Relaxed structures from a DFT study of Mn on Ga's site at the threading mixed (a+c) dislocation in GaN (P63mc)

They can include metastable forms and reference structures, such as a clean host or a free molecule. Learned potentials proposed many of the starting structures, and made any amorphous part.

The defect in the dipole's cell (Ga335MnN336, charge -2, net moment 4 μB), relaxed in r2SCAN:
672
Lattice="19.2073 -19.3712 2.4399 18.9034 19.3712 -3.2153 0 0 10.3674" pbc="T T T"
N 16.965 11.995 -1.862
N 21.714 9.216 -1.771
N 20.176 11.985 -1.752
N 23.341 11.996 -1.789
N 15.5 14.845 -1.776
Ga 13.682 10.172 -1.565
N 18.739 14.77 -1.643
N 21.928 14.762 -1.63
Ga 28.044 7.45 -1.503
Ga 26.452 10.164 -1.367
N 20.632 17.536 -1.424
N 17.458 17.572 -1.429
Ga 16.893 10.12 -1.276
Ga 15.343 12.951 -1.313
Ga 24.914 7.426 -1.197
Ga 23.3 10.159 -1.175
Ga 24.94 12.915 -1.181
Ga 26.623 4.718 -1.124
Ga 18.547 7.351 -1.137
Ga 21.758 7.389 -1.081
Ga 20.114 10.133 -1.144
Ga 18.574 12.899 -1.121
Ga 21.775 12.907 -1.084
Ga 17.149 15.694 -0.986
Ga 20.343 4.612 -0.906
Ga 23.515 4.648 -0.935
Ga 20.361 15.671 -0.93
Ga 28.593 2.087 -0.799
Ga 25.461 1.913 -0.697
Ga 19.08 18.448 -0.705
Ga 35.342 0.983 -0.62
Ga 32.203 1.269 -0.619
Ga 19.145 1.821 -0.614
Ga 22.306 1.864 -0.629
Ga 30.324 -0.518 -0.507
Ga 27.368 -0.811 -0.352
N 32.568 4.788 -0.366
Ga 21.062 -0.928 -0.293
Ga 24.225 -0.892 -0.329
N 7.065 4.641 -0.29
Ga 12.852 0.548 -0.131
Ga 34.169 3.787 -0.111
N 10.328 4.58 -0.133
N 8.851 7.397 -0.077
Ga 26.227 -3.634 0.001
Ga 9.88 0.843 0.02
Ga 6.73 0.912 0.034
Ga 3.567 0.918 0.051
N 10.517 10.204 0.082
N 31.415 -4.366 0.197
Ga 29.544 -3.58 0.223
N 12.109 7.334 0.202
Ga 16.793 -3.798 0.321
Ga 5.438 3.695 0.258
Ga 8.644 3.668 0.318
N 29.559 4.797 0.273
N 13.67 4.431 0.361
Ga 7.207 6.47 0.443
N 27.984 7.471 0.437
N 13.727 10.176 0.41
Ga 11.91 3.591 0.532
Ga 10.424 6.419 0.622
N 15.333 7.282 0.583
N 26.409 10.184 0.577
Ga 31.307 -6.266 0.708
N 12.208 -4.768 0.733
Ga 31.192 4.063 0.722
N 24.895 7.42 0.749
N 16.921 10.125 0.691
N 15.381 12.97 0.658
Ga 15.398 -6.583 0.84
N 26.598 4.693 0.817
N 18.57 7.332 0.827
N 20.119 10.136 0.813
N 23.281 10.168 0.775
N 18.578 12.918 0.839
N 24.897 12.946 0.768
N 10.646 -7.434 0.889
N 17.151 4.501 0.943
Ga 29.61 6.601 0.89
N 21.763 7.377 0.873
Ga 12.079 9.212 0.852
N 21.754 12.929 0.87
N 33.488 -1.657 1.013
N 23.529 4.625 1.016
Ga 13.664 6.293 0.996
N 17.139 15.728 0.977
N 20.33 15.705 1.027
Ga 13.845 -9.267 1.079
N 20.375 4.582 1.054
Ga 28.02 9.274 1.065
Ga 13.695 12.052 1.069
N 7.553 -7.386 1.239
Ga 13.849 -4.04 1.19
Ga 33.073 -3.561 1.218
N 28.644 2.009 1.152
Ga 15.275 9.174 1.183
N 19.042 18.493 1.249
Ga 12.28 -6.578 1.341
N 9.227 -4.666 1.269
N 35.355 1.031 1.339
N 32.228 1.351 1.321
N 19.176 1.775 1.346
N 22.337 1.833 1.328
N 25.494 1.878 1.262
Ga 26.504 6.533 1.317
Ga 24.88 9.251 1.345
N 30.297 -0.535 1.423
N 16.024 1.617 1.368
Ga 28.199 3.836 1.408
Ga 16.951 6.398 1.408
Ga 18.508 9.201 1.406
Ga 16.93 11.985 1.356
Ga 23.34 11.993 1.445
Ga 15.439 14.806 1.41
Ga 10.694 -9.237 1.505
N 6.162 -4.608 1.498
Ga 23.372 6.481 1.523
Ga 21.716 9.227 1.459
Ga 20.156 11.978 1.474
N 11.196 -1.986 1.561
N 24.241 -0.924 1.625
N 27.367 -0.847 1.597
Ga 15.645 3.493 1.622
Ga 20.19 6.451 1.553
Ga 18.703 14.746 1.572
Ga 21.904 14.747 1.598
N 8.053 -1.852 1.681
N 14.757 -1.379 1.705
N 17.907 -1.068 1.729
N 21.083 -0.968 1.663
Ga 25.14 3.734 1.682
Ga 9.166 -6.503 1.783
N 4.894 -1.834 1.76
Ga 35.135 -0.863 1.753
N 12.835 0.569 1.8
Ga 18.825 3.65 1.755
Ga 22.004 3.697 1.773
N 34.143 3.87 1.823
Ga 17.423 17.532 1.793
Ga 20.599 17.512 1.802
Ga 10.833 -3.823 1.851
N 23.026 -3.713 1.937
Ga 32.117 -0.59 1.879
N 19.873 -3.755 2.021
N 26.225 -3.673 1.96
N 3.59 0.941 2.007
N 6.751 0.937 1.988
N 9.89 0.878 1.971
Ga 23.971 0.949 2.042
Ga 27.151 1.032 1.978
Ga 30.345 1.439 2.014
N 23.063 -14.724 2.121
Ga 7.767 -3.709 2.134
Ga 17.678 0.82 2.117
Ga 20.811 0.908 2.082
Ga 33.843 2.014 2.13
N 19.899 -14.717 2.194
N 24.821 -11.968 2.245
N 21.621 -6.489 2.186
N 24.812 -6.461 2.159
N 29.477 -3.556 2.157
N 5.459 3.717 2.215
N 21.627 -11.979 2.269
N 23.265 -9.225 2.256
N 26.481 -9.199 2.307
N 28.053 -6.405 2.299
N 16.77 -3.886 2.259
Ga 4.631 -3.692 2.257
Ga 29.039 -1.673 2.329
Ga 14.657 0.575 2.256
N 8.67 3.697 2.28
N 16.784 -14.651 2.391
N 18.474 -11.966 2.437
N 20.091 -9.246 2.361
N 18.473 -6.54 2.376
Ga 19.558 -1.888 2.442
Ga 22.718 -1.841 2.379
Ga 25.881 -1.793 2.362
Ga 12.87 -1.387 2.402
Ga 9.701 -1.002 2.38
Ga 6.518 -0.931 2.448
N 7.224 6.485 2.403
Ga 19.608 -18.451 2.53
Ga 16.391 -2.038 2.538
Ga 3.344 -0.925 2.491
N 11.936 3.593 2.486
N 31.072 3.775 2.54
N 16.937 -9.256 2.625
N 10.457 6.433 2.589
Ga 21.473 -15.685 2.725
N 31.35 -6.319 2.692
Ga 21.491 -4.624 2.687
Ga 24.664 -4.584 2.652
Ga 11.558 1.706 2.699
Ga 2.04 1.845 2.735
Ga 5.208 1.849 2.708
Ga 8.381 1.819 2.715
Ga 18.337 -15.674 2.843
Ga 23.221 -12.907 2.849
N 15.335 -11.933 2.761
Ga 23.239 -7.371 2.838
N 15.341 -6.563 2.778
Ga 27.911 -4.501 2.762
N 29.546 6.544 2.828
N 12.115 9.204 2.825
Ga 20.062 -12.918 2.944
Ga 21.697 -10.152 2.937
Ga 24.875 -10.124 2.903
Ga 26.446 -7.325 2.885
Ga 18.389 -4.684 2.862
Ga 7.091 4.614 2.932
Ga 32.675 4.691 2.88
Ga 28.084 -10.11 3.022
N 13.787 -9.239 3.019
Ga 20.09 -7.409 2.952
N 13.729 -3.787 3.013
N 13.736 6.309 2.973
N 27.972 9.246 3.007
N 13.728 12.069 3.035
Ga 18.553 -10.162 3.123
Ga 29.683 -7.274 3.122
Ga 10.35 4.536 3.082
Ga 8.847 7.381 3.141
Ga 16.939 -12.884 3.185
N 12.204 -11.892 3.208
Ga 16.97 -7.439 3.241
N 33.118 -3.532 3.207
N 15.313 9.175 3.154
N 12.215 -6.528 3.28
Ga 15.319 -4.724 3.335
N 28.1 3.748 3.346
N 26.45 6.492 3.261
N 24.854 9.235 3.292
Ga 10.483 10.197 3.299
N 16.96 12.001 3.323
N 10.638 -9.205 3.446
Ga 31.367 -4.455 3.355
N 16.984 6.377 3.375
Ga 12.08 7.307 3.414
N 18.528 9.197 3.368
N 21.714 9.217 3.413
N 20.175 11.986 3.432
N 23.341 11.996 3.395
N 15.498 14.855 3.392
Ga 15.414 -10.142 3.455
Ga 29.703 4.746 3.518
N 20.184 6.427 3.511
N 23.34 6.45 3.474
N 18.742 14.77 3.534
Ga 13.83 -12.803 3.605
N 15.558 3.511 3.553
N 25.073 3.684 3.629
Ga 13.757 4.43 3.618
Ga 13.679 10.174 3.627
N 21.929 14.762 3.553
Ga 13.841 -7.444 3.678
N 9.106 -6.463 3.727
N 35.102 -0.819 3.706
N 18.781 3.617 3.712
N 21.954 3.655 3.726
Ga 28.044 7.45 3.681
N 10.737 -3.741 3.786
N 32.083 -0.569 3.818
Ga 15.296 7.294 3.794
Ga 26.452 10.164 3.817
N 20.632 17.536 3.759
N 17.457 17.577 3.754
Ga 12.266 -10.106 3.877
N 27.081 0.981 3.937
Ga 16.891 10.123 3.909
Ga 15.335 12.954 3.876
Ga 12.353 -4.726 3.979
N 20.756 0.857 4.036
N 23.906 0.897 3.998
N 30.285 1.353 3.953
Ga 18.546 7.352 4.047
Ga 24.914 7.426 3.986
Ga 20.114 10.134 4.039
Ga 23.3 10.159 4.009
Ga 24.94 12.915 4.002
Ga 10.71 -7.415 4.134
N 7.701 -3.662 4.08
N 17.626 0.783 4.066
N 33.838 2.094 4.078
Ga 26.623 4.718 4.059
Ga 21.758 7.389 4.103
Ga 18.574 12.9 4.064
Ga 21.775 12.907 4.1
N 4.582 -3.654 4.208
Ga 33.45 -1.756 4.222
N 14.622 0.547 4.189
Ga 17.095 4.554 4.157
Ga 23.514 4.648 4.249
Ga 17.172 15.7 4.206
N 22.661 -1.893 4.333
N 25.822 -1.848 4.316
N 28.958 -1.747 4.281
N 12.82 -1.322 4.338
N 9.641 -0.955 4.339
Ga 20.342 4.613 4.278
Ga 20.365 15.671 4.254
N 19.504 -1.943 4.397
N 3.296 -0.883 4.445
N 6.46 -0.886 4.404
Ga 28.59 2.086 4.384
N 19.628 -18.421 4.486
Ga 7.578 -7.386 4.48
Ga 9.256 -4.69 4.512
N 16.389 -2.116 4.488
Ga 25.458 1.914 4.486
Ga 19.084 18.452 4.48
N 21.434 -4.666 4.638
N 24.621 -4.623 4.61
Ga 35.328 0.968 4.557
Ga 32.197 1.259 4.564
Ga 15.99 1.72 4.588
Ga 19.144 1.821 4.57
Ga 22.304 1.865 4.554
N 21.489 -15.662 4.678
Ga 6.154 -4.623 4.733
N 27.869 -4.559 4.721
Ga 30.309 -0.522 4.682
N 11.493 1.779 4.657
N 1.993 1.887 4.689
N 5.162 1.888 4.662
N 8.337 1.863 4.671
N 18.341 -15.642 4.792
N 23.227 -12.893 4.804
N 23.211 -7.39 4.792
N 26.434 -7.348 4.848
N 18.31 -4.743 4.806
Ga 11.148 -2.068 4.794
Ga 27.352 -0.808 4.829
N 32.568 4.787 4.818
N 20.053 -12.902 4.893
N 21.678 -10.152 4.888
N 24.873 -10.125 4.861
N 20.041 -7.431 4.899
Ga 8.024 -1.883 4.907
Ga 14.732 -1.284 4.943
Ga 21.058 -0.928 4.89
Ga 24.217 -0.891 4.855
N 7.064 4.639 4.894
N 28.099 -10.118 4.987
Ga 4.865 -1.855 4.988
Ga 17.884 -0.997 4.951
N 16.91 -12.86 5.126
N 18.516 -10.162 5.067
N 29.696 -7.304 5.09
Ga 12.851 0.548 5.052
Ga 34.167 3.781 5.072
N 10.327 4.579 5.051
N 8.848 7.393 5.107
Ga 18.088 -17.508 5.248
N 16.9 -7.47 5.184
Ga 23.003 -3.679 5.165
Ga 26.196 -3.638 5.188
Ga 9.879 0.843 5.204
Ga 3.564 0.917 5.235
Ga 6.729 0.912 5.217
N 15.201 -4.813 5.274
N 31.219 -4.428 5.265
Ga 19.859 -3.711 5.254
N 10.508 10.192 5.269
Ga 19.95 -14.757 5.429
Ga 23.1 -14.753 5.35
N 15.359 -10.157 5.396
Ga 21.622 -6.462 5.419
Ga 24.798 -6.432 5.385
Ga 29.438 -3.562 5.375
Ga 5.437 3.695 5.442
N 12.109 7.331 5.386
N 13.767 -12.836 5.544
Ga 21.659 -11.991 5.502
Ga 24.836 -11.978 5.471
Ga 23.274 -9.215 5.486
Ga 26.472 -9.192 5.53
Ga 28.018 -6.379 5.52
Ga 16.791 -3.798 5.505
Ga 8.643 3.667 5.502
N 13.671 4.43 5.546
N 29.56 4.799 5.456
Ga 16.857 -14.708 5.631
Ga 20.119 -9.238 5.598
N 13.766 -7.478 5.618
Ga 18.495 -6.509 5.617
Ga 7.205 6.469 5.628
N 27.984 7.472 5.621
N 13.732 10.17 5.597
Ga 18.526 -11.987 5.676
Ga 11.91 3.59 5.715
N 12.205 -10.134 5.816
Ga 10.424 6.418 5.805
N 15.334 7.28 5.767
N 26.409 10.184 5.761
N 15.382 12.978 5.841
Ga 16.986 -9.265 5.867
Ga 31.261 -6.296 5.915
N 12.208 -4.768 5.917
Ga 31.193 4.065 5.905
N 24.894 7.421 5.932
N 16.922 10.125 5.874
Ga 15.403 -11.97 6.002
Ga 15.398 -6.584 6.024
N 26.597 4.695 6
N 18.57 7.332 6.01
Ga 12.08 9.213 6.033
N 20.12 10.135 5.996
N 23.282 10.168 5.959
N 18.581 12.918 6.023
N 24.898 12.945 5.951
N 10.646 -7.434 6.073
N 17.151 4.5 6.126
Ga 29.61 6.602 6.073
N 21.763 7.377 6.057
N 21.756 12.928 6.053
N 33.491 -1.628 6.188
N 20.375 4.582 6.237
N 23.528 4.626 6.2
Ga 13.665 6.293 6.18
Ga 28.021 9.274 6.249
Ga 13.674 12.069 6.236
N 17.179 15.732 6.164
N 20.344 15.706 6.21
Ga 13.845 -9.268 6.262
N 28.641 2.015 6.334
N 7.553 -7.386 6.423
Ga 13.848 -4.04 6.374
N 25.489 1.883 6.444
Ga 15.274 9.174 6.365
N 19.055 18.498 6.433
Ga 12.274 -11.931 6.451
Ga 12.28 -6.578 6.524
N 9.227 -4.666 6.452
N 35.356 1.043 6.516
N 32.228 1.358 6.502
N 19.175 1.775 6.53
N 22.335 1.834 6.511
Ga 26.504 6.535 6.501
Ga 24.88 9.251 6.529
Ga 16.928 11.985 6.537
Ga 33.225 -3.494 6.559
N 30.29 -0.518 6.609
N 16.024 1.617 6.552
Ga 28.198 3.84 6.591
Ga 16.951 6.398 6.591
Ga 18.508 9.201 6.59
Ga 21.716 9.226 6.643
Ga 23.342 11.992 6.628
Ga 15.485 14.808 6.626
Ga 10.694 -9.237 6.689
N 6.162 -4.608 6.681
N 11.196 -1.986 6.744
Ga 20.189 6.451 6.737
Ga 23.372 6.481 6.707
Ga 20.158 11.976 6.658
N 21.08 -0.968 6.847
N 24.235 -0.922 6.809
N 27.35 -0.83 6.776
Ga 15.643 3.493 6.805
Ga 18.723 14.744 6.762
Ga 21.912 14.745 6.783
N 8.053 -1.852 6.864
N 4.894 -1.833 6.944
N 14.756 -1.379 6.889
N 17.905 -1.068 6.913
Ga 35.148 -0.841 6.942
Ga 18.824 3.65 6.938
Ga 25.139 3.737 6.866
Ga 9.166 -6.503 6.967
Ga 10.833 -3.823 7.035
N 12.834 0.569 6.983
Ga 22.003 3.698 6.956
N 34.143 3.873 7.006
Ga 17.44 17.537 6.978
Ga 20.607 17.512 6.987
N 23.019 -3.713 7.121
N 26.205 -3.669 7.147
Ga 32.109 -0.578 7.07
N 18.042 -17.457 7.202
N 19.87 -3.755 7.205
N 3.59 0.942 7.19
N 6.751 0.937 7.172
N 9.89 0.878 7.155
Ga 23.97 0.95 7.226
Ga 27.146 1.042 7.163
Ga 30.344 1.452 7.199
N 23.061 -14.725 7.304
N 24.809 -6.461 7.343
Ga 7.767 -3.709 7.318
N 29.403 -3.505 7.281
Ga 17.678 0.82 7.301
Ga 20.81 0.908 7.266
Ga 33.843 2.018 7.315
N 19.896 -14.721 7.378
N 24.82 -11.969 7.429
N 23.264 -9.226 7.439
N 21.619 -6.49 7.37
N 16.769 -3.887 7.443
Ga 4.632 -3.692 7.44
Ga 14.656 0.575 7.44
N 5.46 3.718 7.399
N 21.625 -11.98 7.453
N 20.091 -9.248 7.545
N 26.479 -9.198 7.492
N 28.051 -6.396 7.485
Ga 25.876 -1.79 7.545
Ga 29.018 -1.655 7.505
N 8.67 3.697 7.464
N 16.781 -14.655 7.574
N 18.473 -11.968 7.62
N 18.472 -6.54 7.56
Ga 19.556 -1.888 7.626
Ga 22.715 -1.841 7.563
Ga 12.87 -1.387 7.586
Ga 9.701 -1.002 7.564
Ga 6.518 -0.931 7.632
N 7.226 6.488 7.588
Ga 19.602 -18.454 7.713
Ga 16.39 -2.038 7.722
Ga 3.345 -0.925 7.675
N 11.935 3.593 7.669
N 31.071 3.777 7.723
N 16.937 -9.256 7.809
Ga 24.658 -4.584 7.838
N 10.458 6.434 7.773
Ga 21.471 -15.686 7.908
N 15.335 -11.934 7.944
N 31.34 -6.363 7.862
Ga 21.488 -4.624 7.871
Ga 27.915 -4.484 7.944
Ga 11.558 1.706 7.883
Ga 2.041 1.846 7.919
Ga 5.208 1.85 7.891
Ga 8.381 1.82 7.898
Ga 18.333 -15.679 8.026
Ga 23.221 -12.908 8.033
Ga 23.238 -7.371 8.021
N 15.341 -6.564 7.962
Ga 18.387 -4.684 8.046
N 29.547 6.545 8.012
N 12.117 9.204 8.007
Ga 20.061 -12.92 8.127
Ga 21.697 -10.153 8.12
Ga 24.874 -10.123 8.087
Ga 20.089 -7.41 8.136
Ga 26.448 -7.322 8.067
Ga 7.092 4.616 8.116
Ga 32.675 4.692 8.064
Ga 28.081 -10.114 8.207
N 13.787 -9.239 8.203
N 13.729 -3.787 8.197
N 13.735 6.31 8.157
N 27.972 9.247 8.19
N 13.736 12.063 8.219
Ga 18.552 -10.163 8.306
Ga 29.697 -7.273 8.303
Ga 10.35 4.537 8.266
Ga 8.85 7.385 8.324
N 15.315 9.172 8.339
Ga 16.938 -12.886 8.368
N 12.205 -11.892 8.392
Ga 16.969 -7.44 8.425
N 26.45 6.492 8.445
N 12.215 -6.528 8.464
Ga 15.318 -4.724 8.519
Mn 31.305 -4.308 8.453
N 33.249 -3.452 8.476
N 28.1 3.749 8.529
N 24.854 9.235 8.476
Ga 10.494 10.208 8.479
Ga 15.414 -10.142 8.639
N 10.638 -9.205 8.63
N 16.984 6.376 8.559
Ga 12.08 7.308 8.596
N 18.53 9.195 8.552
N 15.557 3.511 8.736
Ga 29.703 4.747 8.702
N 20.184 6.426 8.694
N 23.341 6.45 8.658
Ga 13.831 -12.804 8.788
N 25.074 3.684 8.813
Ga 13.756 4.43 8.801
Ga 13.841 -7.444 8.861
N 9.107 -6.464 8.91
N 35.138 -0.785 8.891
N 18.781 3.617 8.896
N 21.955 3.654 8.91
N 10.738 -3.741 8.97
N 32.104 -0.555 9.003
Ga 15.296 7.293 8.977
Ga 12.267 -10.107 9.06
N 27.085 0.982 9.123
N 30.291 1.361 9.139
Ga 12.354 -4.726 9.162
N 17.627 0.783 9.25
N 20.758 0.857 9.22
N 23.909 0.896 9.182
Ga 10.711 -7.415 9.317
N 7.703 -3.662 9.264
N 33.846 2.101 9.265
Ga 17.095 4.553 9.34
N 4.587 -3.653 9.391
Ga 33.497 -1.716 9.419
N 14.623 0.547 9.373
N 22.667 -1.893 9.517
N 25.835 -1.845 9.502
N 28.978 -1.742 9.467
N 12.821 -1.322 9.521
N 9.642 -0.954 9.523
N 19.507 -1.942 9.581
N 3.301 -0.882 9.629
N 6.462 -0.886 9.588
N 19.628 -18.418 9.669
Ga 7.579 -7.386 9.664
Ga 9.257 -4.69 9.696
N 16.39 -2.116 9.672
N 21.442 -4.665 9.823
N 24.642 -4.618 9.798
Ga 15.991 1.72 9.771
N 11.494 1.78 9.841
N 5.164 1.889 9.846
N 21.489 -15.661 9.862
Ga 6.157 -4.624 9.917
N 27.934 -4.544 9.923
N 1.997 1.889 9.872
N 8.338 1.864 9.855
N 18.342 -15.638 9.975
N 23.228 -12.892 9.987
N 24.877 -10.122 10.045
N 23.217 -7.387 9.976
N 26.446 -7.341 10.032
N 18.313 -4.742 9.99
Ga 11.148 -2.068 9.978
N 20.054 -12.901 10.077
N 21.68 -10.151 10.071
N 20.044 -7.43 10.083
Ga 8.026 -1.883 10.091
Ga 14.732 -1.284 10.127
Ga 17.886 -0.997 10.134
N 28.105 -10.11 10.174
Ga 4.869 -1.855 10.172
N 16.911 -12.858 10.309
N 18.517 -10.161 10.251
N 29.725 -7.28 10.284
Ga 23.014 -3.679 10.348
Ga 18.091 -17.503 10.432
N 16.901 -7.47 10.367
Ga 19.863 -3.711 10.438
Ga 23.101 -14.751 10.534
N 15.202 -4.813 10.458
Ga 19.951 -14.755 10.612
N 15.359 -10.156 10.58
Ga 21.625 -6.461 10.602
Ga 24.805 -6.43 10.569
N 13.767 -12.835 10.728
Ga 21.66 -11.99 10.686
Ga 24.837 -11.975 10.655
Ga 23.277 -9.213 10.669
Ga 26.476 -9.187 10.713
Ga 28.035 -6.376 10.701
Ga 16.857 -14.706 10.815
Ga 20.121 -9.237 10.781
N 13.767 -7.478 10.801
Ga 18.497 -6.509 10.8
Ga 18.527 -11.986 10.859
N 12.205 -10.133 11
Ga 16.986 -9.264 11.05
Ga 15.403 -11.969 11.186
Ga 12.274 -11.931 11.635
N 18.052 -17.447 12.386
